Relaxed structures: R-3m Bi4Te3(10-14) on R-3c ZnCO3(10-14)

1 cell of Bi4Te3(10-14) on 2 of ZnCO3(10-14), with [1-210] along [1-210]; the film is strained by +4.3% and −3.5% in the plane and +0.1% along its normal. The learned potential PET-MAD placed the film on the substrate, for up to three pairs of terminations. DFT then relaxed up to 6 Å on each side of the interface, with the rest of the substrate held and the rest of the film rigid, and the same atoms of each slab alone.

The interface (28 Bi, 28 C, 84 O, 21 Te and 28 Zn atoms), relaxed in r2SCAN+rVV10:
189
Lattice="4.6472 0 0 0 14.5903 0 0 0 57.6" pbc="T T F"
O 3.051 1.398 6.852
O 1.591 5.046 6.853
O 3.051 8.693 6.852
O 1.591 12.341 6.853
O 1.088 2.249 7.472
C 2.387 2.235 7.519
C 2.257 5.883 7.518
O 3.556 5.897 7.47
O 1.088 9.544 7.472
C 2.387 9.53 7.519
C 2.257 13.178 7.518
O 3.556 13.192 7.47
Zn 4.599 0.435 7.686
Zn 0.043 4.083 7.686
Zn 4.599 7.73 7.686
Zn 0.043 11.378 7.686
O 2.987 3.118 8.283
O 1.656 6.766 8.283
O 2.987 10.413 8.283
O 1.656 14.062 8.283
O 3.984 0.772 9.612
O 0.662 4.419 9.611
O 3.984 8.067 9.612
O 0.662 11.714 9.611
O 1.275 1.609 10.301
C 4.639 1.608 10.335
Zn 2.344 3.419 10.292
C 0.007 5.255 10.334
O 3.372 5.256 10.3
Zn 2.301 7.067 10.293
O 1.275 8.904 10.301
C 4.639 8.903 10.335
Zn 2.344 10.714 10.292
C 0.007 12.55 10.334
O 3.372 12.552 10.3
Zn 2.301 14.362 10.293
O 4.005 2.437 11.078
O 0.641 6.084 11.078
O 4.005 9.732 11.078
O 0.641 13.379 11.078
O 2.968 0.103 12.293
O 1.679 3.751 12.293
O 2.968 7.399 12.293
O 1.679 11.046 12.293
O 1.034 0.925 13.049
C 2.324 0.925 13.049
Zn 0 2.749 13.049
C 2.324 4.572 13.049
O 3.613 4.572 13.049
Zn 0 6.396 13.049
O 1.034 8.22 13.049
C 2.324 8.22 13.049
Zn 0 10.044 13.049
C 2.324 11.868 13.049
O 3.613 11.868 13.049
Zn 0 13.691 13.049
O 2.968 1.746 13.806
O 1.679 5.394 13.806
O 2.968 9.041 13.806
O 1.679 12.689 13.806
O 0.645 3.064 15.019
O 4.003 6.711 15.019
O 0.645 10.359 15.019
O 4.003 14.007 15.019
C 0 0.238 15.776
O 1.29 0.238 15.776
Zn 2.324 2.062 15.776
C 0 3.885 15.776
O 3.358 3.885 15.776
Zn 2.324 5.709 15.776
C 0 7.533 15.776
O 1.29 7.533 15.776
Zn 2.324 9.357 15.776
C 0 11.18 15.776
O 3.358 11.18 15.776
Zn 2.324 13.004 15.776
O 4.003 1.059 16.532
O 0.645 4.707 16.532
O 4.003 8.354 16.532
O 0.645 12.002 16.532
O 1.679 2.377 17.746
O 2.968 6.024 17.746
O 1.679 9.672 17.746
O 2.968 13.319 17.746
Zn 0 1.374 18.502
C 2.324 3.198 18.502
O 3.613 3.198 18.502
Zn 0 5.022 18.502
O 1.034 6.846 18.502
C 2.324 6.846 18.502
Zn 0 8.669 18.502
C 2.324 10.493 18.502
O 3.613 10.493 18.502
Zn 0 12.317 18.502
O 1.034 14.141 18.502
C 2.324 14.141 18.502
O 2.968 0.372 19.259
O 1.679 4.02 19.259
O 2.968 7.667 19.259
O 1.679 11.315 19.259
O 0.643 1.691 20.469
O 4.003 5.305 20.455
O 0.629 8.988 20.482
O 3.996 12.637 20.47
Zn 2.3 0.698 21.248
C 0.001 2.511 21.217
O 3.366 2.508 21.247
Zn 2.34 4.342 21.247
O 1.276 6.131 21.234
C 4.64 6.129 21.205
Zn 2.3 7.988 21.23
O 3.349 9.805 21.235
C 4.635 9.81 21.236
O 1.271 13.465 21.236
C 4.635 13.466 21.208
Zn 2.314 11.626 21.257
O 3.98 6.948 21.939
O 3.988 14.311 21.934
O 0.658 3.339 21.952
O 0.629 10.629 21.987
O 1.675 8.197 23.198
O 2.983 11.993 23.195
O 1.654 1.037 23.271
O 2.963 4.614 23.27
Zn 4.609 0.055 23.854
Zn 0.036 3.652 23.862
Zn 4.619 7.252 23.854
C 2.3 9.079 23.934
C 2.38 12.856 23.949
O 3.6 9.05 23.95
Zn 4.644 10.943 23.985
O 1.089 12.853 24.01
C 2.257 1.891 24.056
O 3.556 1.886 24.085
O 1.066 5.457 24.108
C 2.37 5.474 24.056
O 1.673 9.93 24.609
O 3.038 6.3 24.734
O 3.043 13.687 24.655
O 1.59 2.704 24.761
Te 4.222 11.204 26.67
Bi 4.359 8.247 27.104
Bi 1.914 13.185 27.314
Te 4.264 0.798 27.589
Bi 1.895 3.016 28.202
Te 4.255 5.031 28.708
Bi 1.992 8.104 29.204
Bi 4.257 10.232 29.983
Te 1.919 12.613 30.218
Bi 4.24 0.062 30.781
Te 1.904 2.283 31.131
Bi 4.21 4.512 31.83
Te 1.888 6.497 32.481
Bi 4.21 9.264 32.814
Bi 1.886 11.177 33.463
Te 4.209 13.941 33.798
Bi 1.889 1.333 34.438
Te 4.21 3.555 34.956
Bi 1.887 5.777 35.462
Te 4.211 7.762 36.112
Bi 1.886 10.53 36.446
Bi 4.21 12.442 37.094
Te 1.886 0.616 37.43
Bi 4.213 2.598 38.07
Te 1.887 4.82 38.587
Bi 4.21 7.042 39.093
Te 1.888 9.027 39.744
Bi 4.21 11.795 40.077
Bi 1.886 13.708 40.726
Te 4.209 1.881 41.061
Bi 1.889 3.864 41.701
Te 4.21 6.086 42.219
Bi 1.887 8.307 42.725
Te 4.211 10.293 43.375
Bi 1.886 13.06 43.709
Bi 4.21 0.383 44.357
Te 1.886 3.146 44.693
Bi 4.213 5.129 45.333
Te 1.889 7.363 45.914
Bi 4.208 9.611 46.374
Te 1.888 11.624 46.934
Bi 4.21 14.252 47.275
Bi 1.887 1.526 48.052
Te 4.205 4.478 48.362
Bi 1.863 6.438 48.803
Te 4.22 8.81 49.524
Bi 1.871 10.851 49.771
Bi 1.879 0.347 50.833
Te 4.216 12.981 50.803

The strained slab of R-3m Bi4Te3(10-14) alone (28 Bi and 21 Te atoms), relaxed in r2SCAN+rVV10:
49
Lattice="4.6472 0 0 0 14.5903 0 0 0 38.4" pbc="T T F"
Bi 1.785 9.23 6.923
Te 4.109 11.127 7.051
Bi 1.784 13.169 7.994
Te 4.108 0.653 8.245
Bi 1.784 2.915 9.025
Te 4.109 4.897 9.414
Bi 1.784 8.022 9.685
Bi 4.108 9.865 10.487
Te 1.784 12.494 10.828
Bi 4.108 14.481 11.397
Te 1.784 2.144 11.878
Bi 4.108 4.38 12.442
Te 1.785 6.365 13.093
Bi 4.107 9.133 13.426
Bi 1.784 11.046 14.074
Te 4.107 13.809 14.41
Bi 1.787 1.202 15.05
Te 4.108 3.424 15.568
Bi 1.784 5.645 16.073
Te 4.109 7.631 16.724
Bi 1.784 10.398 17.057
Bi 4.107 12.311 17.706
Te 1.783 0.484 18.042
Bi 4.11 2.467 18.682
Te 1.784 4.689 19.199
Bi 4.108 6.911 19.705
Te 1.785 8.896 20.356
Bi 4.107 11.663 20.689
Bi 1.784 13.576 21.337
Te 4.107 1.749 21.673
Bi 1.787 3.732 22.313
Te 4.108 5.954 22.831
Bi 1.784 8.176 23.337
Te 4.109 10.161 23.987
Bi 1.784 12.928 24.321
Bi 4.107 0.251 24.969
Te 1.783 3.014 25.305
Bi 4.11 4.997 25.945
Te 1.786 7.231 26.526
Bi 4.105 9.479 26.986
Te 1.785 11.493 27.546
Bi 4.108 14.121 27.887
Bi 1.785 1.395 28.664
Te 4.103 4.346 28.974
Bi 1.761 6.307 29.415
Te 4.118 8.678 30.136
Bi 1.768 10.719 30.383
Bi 1.777 0.215 31.445
Te 4.114 12.849 31.415
